Relaxed crystal structures

Fe3B (P42/n), relaxed in r2SCAN:
{"group": "P4_2/n", "origin": 2, "cell": {"a": 8.555, "c": 4.317}, "sites": [["Fe", "8g", 0.1642, 0.6434, 0.72], ["Fe", "8g", 0.1117, 0.2804, 0.5207], ["Fe", "8g", 0.0729, 0.5337, 0.2325], ["B", "8g", 0.0435, 0.2904, 0.0257]]}

Fe3H (I4/mmm), relaxed in r2SCAN:
{"group": "I4/mmm", "cell": {"a": 2.787, "c": 9.622}, "sites": [["Fe", "2a", 0, 0, 0], ["Fe", "4e", 0, 0, 0.3257], ["H", "2b", 0, 0, 0.5]]}

Fe3H (P4/nmm), relaxed in r2SCAN:
{"group": "P4/nmm", "origin": 2, "cell": {"a": 2.798, "c": 9.553}, "sites": [["Fe", "2c", 0.25, 0.25, 0.098], ["Fe", "2c", 0.25, 0.25, 0.7318], ["Fe", "2c", 0.25, 0.25, 0.4222], ["H", "2c", 0.25, 0.25, 0.9121]]}

Fe3H (I4/mmm), relaxed in r2SCAN:
{"group": "I4/mmm", "cell": {"a": 2.806, "c": 28.467}, "sites": [["Fe", "2a", 0, 0, 0], ["Fe", "4e", 0, 0, 0.4362], ["Fe", "4e", 0, 0, 0.1211], ["Fe", "4e", 0, 0, 0.3276], ["Fe", "4e", 0, 0, 0.2242], ["H", "2b", 0, 0, 0.5], ["H", "4e", 0, 0, 0.0612]]}

Fe3H (I-4m2), relaxed in r2SCAN:
{"group": "I-4m2", "cell": {"a": 2.934, "c": 8.774}, "sites": [["Fe", "2a", 0, 0, 0], ["Fe", "4e", 0, 0, 0.3397], ["H", "2c", 0, 0.5, 0.25]]}

Fe3H (P-4m2), relaxed in r2SCAN:
{"group": "P-4m2", "cell": {"a": 2.947, "c": 8.764}, "sites": [["Fe", "1a", 0, 0, 0], ["Fe", "2f", 0.5, 0.5, 0.1819], ["Fe", "2e", 0, 0, 0.3412], ["Fe", "1c", 0.5, 0.5, 0.5], ["H", "2g", 0, 0.5, 0.0904]]}
